Relaxed point defects in PbGeO4 (Pbcn)

Each is one defect in a periodic cell, named by the atoms that it adds and removes. Nearby atoms may have rearranged, and its site needn't be the most stable one. Unless it was free, the lattice is the bulk crystal's, which may come from another functional.

One interstitial Cu atom (CuGe16O64Pb16, net moment 1 μB), relaxed in r2SCAN with the lattice free:
97
Lattice="-0.0175 -0.0068 -9.8806 -9.5821 -0.0028 14.804 19.1542 11.8807 -44.4208" pbc="T T T"
O 17.796 11.305 -49.671
Ge 16.738 11.063 -48.164
O 15.77 11.161 -46.513
O 17.838 11.298 -44.738
Ge 16.794 11.083 -43.164
O 15.719 11.307 -41.655
Pb 14.336 9.901 -40.713
O 12.979 11.335 -39.82
Ge 11.967 11.111 -38.258
O 13.002 9.703 -37.602
O 10.954 11.336 -36.699
Pb 9.583 9.894 -35.822
Pb 14.092 9.891 -35.81
O 13.019 11.412 -34.835
O 10.925 9.737 -34.056
Pb 11.946 7.892 -33.319
Ge 11.973 11.111 -33.321
O 13.014 9.731 -32.595
O 8.179 9.638 -32.523
O 10.938 11.42 -31.804
O 10.611 8.063 -31.57
Ge 9.512 6.706 -30.866
Cu 7.189 9.463 -30.893
Pb 9.83 9.937 -30.817
O 8.461 8.107 -30.107
O 6.2 9.659 -29.244
O 10.932 9.717 -29.038
Pb 11.967 7.84 -28.388
Pb 7.161 7.819 -28.258
O 8.216 9.689 -27.645
O 8.536 6.419 -27.44
O 10.649 8.068 -26.651
O 5.787 8.066 -26.615
Ge 9.608 6.695 -25.919
O 3.685 8.065 -25.199
O 8.544 8.075 -25.233
O 8.518 5.396 -24.991
O 5.777 6.405 -24.412
O 6.14 9.693 -24.204
Pb 7.15 7.811 -23.601
Ge 4.752 5.097 -23.454
O 3.74 6.441 -22.531
O 8.517 6.477 -22.538
O 5.831 5.371 -21.922
O 5.803 8.08 -21.774
Ge 4.8 6.69 -20.995
O 3.699 8.038 -20.263
O 3.741 5.381 -20.071
O 8.501 5.395 -20.053
O 1.024 6.448 -19.444
O 5.82 6.471 -19.436
O 5.839 3.769 -19.237
Ge 4.778 5.129 -18.524
O 3.726 3.776 -17.789
O 3.718 6.454 -17.601
O 1.001 5.393 -16.975
O 5.821 5.395 -16.978
Pb 2.362 3.964 -16.065
Ge 4.728 6.692 -16.05
O 3.422 2.163 -15.332
O 3.698 5.382 -15.114
O 0.969 6.479 -14.513
O 1.017 3.765 -14.331
O 5.83 3.757 -14.321
Ge -0.021 5.111 -13.598
O -1.074 3.756 -12.854
O 3.736 3.755 -12.843
O 1.05 5.38 -12.055
O 1.346 2.165 -11.837
Pb 2.395 3.969 -11.105
O -1.351 2.127 -10.403
O 3.457 2.162 -10.363
O 1.04 3.778 -9.373
Pb -0.017 1.971 -8.656
Ge -0.016 5.13 -8.643
O -1.071 3.769 -7.92
O -1.338 0.502 -7.711
O -3.458 2.113 -6.915
O 1.334 2.159 -6.927
Ge -2.411 0.766 -6.176
Pb -2.41 3.929 -6.179
O -1.368 2.118 -5.432
O -3.475 0.488 -4.626
Pb -4.8 1.971 -3.704
Pb -0.01 1.957 -3.691
O -1.372 0.484 -2.79
O -3.456 2.091 -1.964
Ge -2.377 0.773 -1.231
Pb -2.403 3.952 -1.244
O -3.413 0.497 0.311
Pb -4.787 1.948 1.208
O -6.133 0.538 2.147
Ge -7.164 0.832 3.694
O -8.24 0.527 5.23
O -6.117 0.516 7.1
Ge -7.207 0.831 8.627
O -8.239 0.547 10.174
